Relaxed surfaces of RuC53 (F-43m)

Miller indices refer to the conventional cell with roughly a = 10.8 Å. A slab's termination, or an adsorbate's site, needn't be the most stable one. Unless it was free, the lattice is the bulk crystal's, which may come from another functional.

A (110) slab (159 C and 3 Ru atoms), relaxed in r2SCAN:
162
Lattice="7.658 0 0 0 10.83 0 0 0 27.2576" pbc="T T F"
C 0 0.086 7.266
C 1.291 0.824 7.338
C 6.367 0.824 7.338
C 2.563 0.101 7.376
C 5.095 0.101 7.376
C 3.829 0.822 7.4
C 0 9.459 7.705
C 1.278 2.239 7.781
C 3.829 2.232 7.809
C 6.38 2.239 7.781
C 2.563 9.525 7.825
C 5.095 9.525 7.825
C 0 2.858 8.142
C 1.29 8.864 8.134
C 6.368 8.864 8.134
C 2.55 2.855 8.152
C 5.108 2.855 8.152
C 3.829 8.907 8.193
C 2.559 3.996 9.097
C 5.099 3.996 9.097
C 1.273 7.768 9.144
C 6.385 7.768 9.144
C 0 3.933 9.168
C 3.829 7.802 9.187
Ru 0 10.666 9.418
C 3.829 4.541 9.532
C 0 7.261 9.648
C 1.283 4.445 9.669
C 6.375 4.445 9.669
C 2.545 7.289 9.676
C 5.113 7.289 9.676
C 2.608 0.11 10.096
C 5.05 0.11 10.096
C 1.392 0.816 10.1
C 3.829 0.775 10.128
C 6.266 0.816 10.1
C 3.829 5.406 10.822
C 1.276 5.405 10.903
C 6.382 5.405 10.903
C 0 6.324 10.899
C 2.544 6.329 10.898
C 5.114 6.329 10.898
C 3.829 1.914 11.046
C 1.273 1.856 11.106
C 6.385 1.856 11.106
C 2.555 9.839 11.099
C 5.103 9.839 11.099
C 0 2.615 11.244
C 2.526 2.609 11.236
C 5.132 2.609 11.236
C 0 9.847 11.205
C 1.265 9.111 11.281
C 3.829 9.081 11.251
C 6.393 9.111 11.281
C 3.829 4.407 12.045
C 0 3.645 12.313
C 2.539 3.62 12.263
C 5.119 3.62 12.263
C 1.273 4.539 12.29
C 6.385 4.539 12.29
C 0 7.192 12.297
C 2.518 7.22 12.298
C 5.14 7.22 12.298
C 1.268 8.089 12.309
C 3.829 8.08 12.332
C 6.39 8.089 12.309
C 0 0.008 12.412
C 1.275 0.886 12.424
C 3.829 0.886 12.428
C 6.383 0.886 12.424
C 2.556 10.829 12.425
C 5.102 10.829 12.425
C 1.28 1.845 13.629
C 3.829 1.848 13.629
C 6.378 1.845 13.629
C 0 2.747 13.629
C 2.562 2.748 13.629
C 5.096 2.748 13.629
C 1.238 5.436 13.629
Ru 3.829 5.384 13.629
C 6.42 5.436 13.629
C 0 6.299 13.629
C 2.357 6.443 13.629
C 5.301 6.443 13.629
C 1.271 8.995 13.629
C 3.829 8.983 13.629
C 6.387 8.995 13.629
C 0 9.9 13.629
C 2.554 9.885 13.629
C 5.104 9.885 13.629
C 0 0.008 14.845
C 1.275 0.886 14.833
C 3.829 0.886 14.83
C 6.383 0.886 14.833
C 2.556 10.829 14.832
C 5.102 10.829 14.832
C 0 3.645 14.945
C 1.268 8.089 14.949
C 3.829 8.08 14.926
C 6.39 8.089 14.949
C 2.539 3.62 14.994
C 5.119 3.62 14.994
C 1.273 4.539 14.968
C 6.385 4.539 14.968
C 0 7.192 14.96
C 2.518 7.22 14.959
C 5.14 7.22 14.959
C 3.829 4.407 15.212
C 0 2.615 16.014
C 2.526 2.609 16.022
C 5.132 2.609 16.022
C 1.265 9.111 15.976
C 3.829 9.081 16.006
C 6.393 9.111 15.976
C 0 9.847 16.052
C 1.273 1.856 16.151
C 3.829 1.914 16.211
C 6.385 1.856 16.151
C 2.555 9.839 16.159
C 5.103 9.839 16.159
C 1.276 5.405 16.354
C 3.829 5.406 16.436
C 6.382 5.405 16.354
C 0 6.324 16.358
C 2.544 6.329 16.36
C 5.114 6.329 16.36
C 3.829 0.775 17.13
C 2.608 0.11 17.161
C 5.05 0.11 17.161
C 1.392 0.816 17.158
C 6.266 0.816 17.158
C 1.283 4.445 17.589
C 6.375 4.445 17.589
C 0 7.261 17.609
C 2.545 7.289 17.581
C 5.113 7.289 17.581
C 3.829 4.541 17.726
Ru 0 10.666 17.839
C 0 3.933 18.089
C 1.273 7.768 18.113
C 3.829 7.802 18.071
C 6.385 7.768 18.113
C 2.559 3.996 18.161
C 5.099 3.996 18.161
C 0 2.858 19.115
C 2.55 2.855 19.106
C 5.108 2.855 19.106
C 1.29 8.864 19.123
C 3.829 8.907 19.064
C 6.368 8.864 19.123
C 3.829 2.232 19.449
C 2.563 9.525 19.433
C 5.095 9.525 19.433
C 1.278 2.239 19.476
C 6.38 2.239 19.476
C 0 9.459 19.552
C 2.563 0.101 19.882
C 5.095 0.101 19.882
C 1.291 0.824 19.92
C 3.829 0.822 19.857
C 6.367 0.824 19.92
C 0 0.086 19.992
